Relaxed surfaces of NdOCl (P4/nmm)

Miller indices refer to the conventional cell with roughly a = 4.0 Å, c = 6.8 Å. A slab's termination, or an adsorbate's site, needn't be the most stable one. Unless it was free, the lattice is the bulk crystal's, which may come from another functional.

A (001) slab with H2O added as an adsorbate (Cl16H2Nd16O17), relaxed in r2SCAN+rVV10 with the first 24 atoms held:
51
Lattice="8.0676 0 0 0 8.0676 0 0 0 27.3104" pbc="T T F"
Cl 1.008 1.008 6.423
Cl 5.042 1.008 6.423
Cl 1.008 5.042 6.423
Cl 5.042 5.042 6.423
Nd 3.025 3.025 7.838
Nd 7.059 3.025 7.838
Nd 3.025 7.059 7.838
Nd 7.059 7.059 7.838
O 3.025 1.008 9.022
O 7.059 1.008 9.022
O 1.008 3.025 9.022
O 5.042 3.025 9.022
O 3.025 5.042 9.022
O 7.059 5.042 9.022
O 1.008 7.059 9.022
O 5.042 7.059 9.022
Nd 1.008 1.008 10.205
Nd 5.042 1.008 10.205
Nd 1.008 5.042 10.205
Nd 5.042 5.042 10.205
Cl 3.025 3.025 11.536
Cl 7.059 3.025 11.536
Cl 3.025 7.059 11.536
Cl 7.059 7.059 11.536
Cl 1.002 1.007 13.267
Cl 5.043 1.008 13.265
Cl 1.003 5.041 13.279
Cl 5.044 5.041 13.269
Nd 3.016 3.026 14.595
Nd 7.054 3.027 14.608
Nd 3.016 7.053 14.595
Nd 7.055 7.052 14.608
O 3.012 1.005 15.75
O 7.055 1.005 15.776
O 1.001 3.023 15.799
O 5.034 3.029 15.773
O 3.024 5.039 15.791
O 7.05 5.039 15.82
O 5.034 7.049 15.772
O 1.001 7.055 15.799
Nd 1.011 1.005 16.953
Nd 5.02 1.005 16.956
Nd 1.019 5.039 16.994
Nd 5.024 5.04 16.961
Cl 3.06 2.939 18.371
Cl 6.965 2.918 18.422
Cl 3.062 7.139 18.371
Cl 6.966 7.154 18.42
O 0.899 5.034 19.552
H 0.394 4.253 19.821
H 0.363 5.792 19.825
